Relaxed structures: F-43m AlP(110) on C2/c Nb2O5(100)

5 cells of AlP(110) on 4 of Nb2O5(100), with [001] along [001]; the film is strained by +1.5% and +0.8% in the plane and −0.6% along its normal. The learned potential PET-MAD placed the film on the substrate, for up to three pairs of terminations. DFT then relaxed up to 6 Å on each side of the interface, with the rest of the substrate held and the rest of the film rigid, and the same atoms of each slab alone.

The strained slab of F-43m AlP(110) alone (50 Al and 50 P atoms), relaxed in r2SCAN+rVV10:
100
Lattice="0 5.5447 0 -19.4721 0 0 0 0 30.72" pbc="T T F"
P -17.068 4.551 6.573
P -13.174 4.551 6.573
P -9.278 4.553 6.571
P -5.383 4.552 6.572
P -1.489 4.55 6.573
Al -19.016 3.451 7.175
Al -15.122 3.452 7.174
Al -11.226 3.452 7.173
Al -7.332 3.454 7.173
Al -3.438 3.452 7.172
Al -17.065 0.274 8.57
Al -13.171 0.274 8.569
Al -9.276 0.274 8.569
Al -5.382 0.274 8.569
Al -1.487 0.273 8.57
P -19.014 1.645 8.654
P -15.12 1.646 8.653
P -11.224 1.645 8.653
P -7.33 1.646 8.654
P -3.437 1.647 8.653
P -17.068 4.443 10.545
P -13.174 4.442 10.546
P -9.28 4.441 10.545
P -5.385 4.443 10.546
P -1.491 4.441 10.547
Al -19.015 3.057 10.585
Al -15.122 3.058 10.585
Al -11.227 3.057 10.585
Al -7.333 3.058 10.585
Al -3.439 3.057 10.585
Al -17.072 0.269 12.48
Al -13.177 0.269 12.48
Al -9.283 0.269 12.48
Al -5.389 0.269 12.48
Al -1.494 0.269 12.48
P -19.019 1.645 12.48
P -15.125 1.645 12.48
P -11.23 1.645 12.48
P -7.336 1.645 12.48
P -3.441 1.645 12.48
Al -19.019 3.041 14.4
Al -15.125 3.041 14.4
Al -11.23 3.041 14.4
Al -7.336 3.041 14.4
Al -3.441 3.041 14.4
P -17.072 4.418 14.4
P -13.177 4.418 14.4
P -9.283 4.418 14.4
P -5.389 4.418 14.4
P -1.494 4.418 14.4
Al -17.072 0.269 16.32
Al -13.177 0.269 16.32
Al -9.283 0.269 16.32
Al -5.389 0.269 16.32
Al -1.494 0.269 16.32
P -19.019 1.645 16.32
P -15.125 1.645 16.32
P -11.23 1.645 16.32
P -7.336 1.645 16.32
P -3.441 1.645 16.32
Al -19.019 3.041 18.24
Al -15.125 3.041 18.24
Al -11.23 3.041 18.24
Al -7.336 3.041 18.24
Al -3.441 3.041 18.24
P -17.072 4.418 18.241
P -13.177 4.418 18.241
P -9.283 4.418 18.241
P -5.389 4.418 18.241
P -1.494 4.418 18.241
Al -17.07 0.282 20.138
Al -13.175 0.282 20.138
Al -9.281 0.282 20.138
Al -5.387 0.282 20.138
Al -1.492 0.282 20.138
P -19.018 1.669 20.173
P -15.124 1.669 20.173
P -11.23 1.669 20.173
P -7.335 1.669 20.173
P -3.441 1.669 20.173
P -17.074 4.418 22.07
P -13.179 4.418 22.07
P -9.285 4.418 22.07
P -5.39 4.418 22.07
P -1.496 4.418 22.07
Al -19.019 3.042 22.152
Al -15.125 3.042 22.152
Al -11.23 3.042 22.152
Al -7.336 3.042 22.152
Al -3.442 3.042 22.152
Al -17.076 0.677 23.551
Al -13.182 0.677 23.551
Al -9.288 0.677 23.551
Al -5.393 0.677 23.551
Al -1.499 0.677 23.551
P -19.024 1.779 24.149
P -15.129 1.779 24.149
P -11.235 1.779 24.149
P -7.34 1.779 24.149
P -3.446 1.779 24.149
